Relaxed structures: Lu2NO

The N and O atoms of Lu2NO were arranged in different patterns on the sites that they share. All patterns used one cell of 16 atoms with 8 of these sites, and the atoms and the lattice relaxed.

Lu2NO (R-3m), relaxed in r2SCAN (VASP):
{"group": "R-3m", "cell": {"a": 3.326, "c": 16.354}, "sites": [["Lu", "6c", 0, 0, 0.2464], ["N", "3b", 0, 0, 0.5], ["O", "3a", 0, 0, 0]]}

Lu2NO (P4/mmm), relaxed in r2SCAN (VASP):
{"group": "P4/mmm", "cell": {"a": 3.331, "c": 4.696}, "sites": [["Lu", "1b", 0, 0, 0.5], ["Lu", "1c", 0.5, 0.5, 0], ["N", "1d", 0.5, 0.5, 0.5], ["O", "1a", 0, 0, 0]]}

Lu2NO (P4/mmm), relaxed in PBEsol (GPAW):
{"group": "P4/mmm", "cell": {"a": 3.304, "c": 4.658}, "sites": [["Lu", "1b", 0, 0, 0.5], ["Lu", "1c", 0.5, 0.5, 0], ["N", "1d", 0.5, 0.5, 0.5], ["O", "1a", 0, 0, 0]]}

Lu2NO (Imma), relaxed in PBEsol (GPAW):
{"group": "Imma", "cell": {"a": 6.599, "b": 9.343, "c": 6.605}, "sites": [["Lu", "4e", 0, 0.25, 0.0073], ["Lu", "4e", 0, 0.25, 0.4941], ["Lu", "8g", 0.25, 0.0035, 0.25], ["N", "4b", 0, 0, 0.5], ["N", "4c", 0.25, 0.25, 0.25], ["O", "4a", 0, 0, 0], ["O", "4d", 0.25, 0.25, 0.75]]}

Lu2NO (Fd-3m), relaxed in PBEsol (GPAW):
{"group": "Fd-3m", "origin": 2, "cell": {"a": 9.343}, "sites": [["Lu", "32e", 0.0034, 0.0034, 0.2466], ["N", "16c", 0, 0, 0], ["O", "16d", 0, 0, 0.5]]}
